Relaxed crystal structures

Sc5MoN6 (C2/m), relaxed in r2SCAN:
{"group": "C2/m", "cell": {"a": 5.456, "b": 9.459, "c": 5.466, "beta": 109.53}, "sites": [["Sc", "2a", 0, 0, 0], ["Sc", "4g", 0, 0.3332, 0], ["Sc", "4h", 0, 0.1668, 0.5], ["Mo", "2d", 0, 0.5, 0.5], ["N", "4i", 0.2523, 0, 0.7502], ["N", "8j", 0.2478, 0.3344, 0.7474]]}

Sc5MoN6 (P-1), relaxed in r2SCAN:
{"group": "P-1", "cell": {"a": 6.263, "b": 6.335, "c": 7.048, "alpha": 77, "beta": 77.14, "gamma": 89.99}, "sites": [["Sc", "2i", 0.081, 0.3297, 0.1724], ["Sc", "2i", 0.0815, 0.8339, 0.1727], ["Sc", "2i", 0.2486, 0.4995, 0.5], ["Sc", "2i", 0.4154, 0.6664, 0.834], ["Sc", "2i", 0.4165, 0.1666, 0.8341], ["Mo", "2i", 0.283, 0.0003, 0.4994], ["N", "2i", 0.0005, 0.7585, 0.4991], ["N", "2i", 0.1652, 0.416, 0.8327], ["N", "2i", 0.1705, 0.9187, 0.8282], ["N", "2i", 0.3315, 0.5827, 0.168], ["N", "2i", 0.3345, 0.0823, 0.1724], ["N", "2i", 0.4999, 0.7436, 0.4994]]}
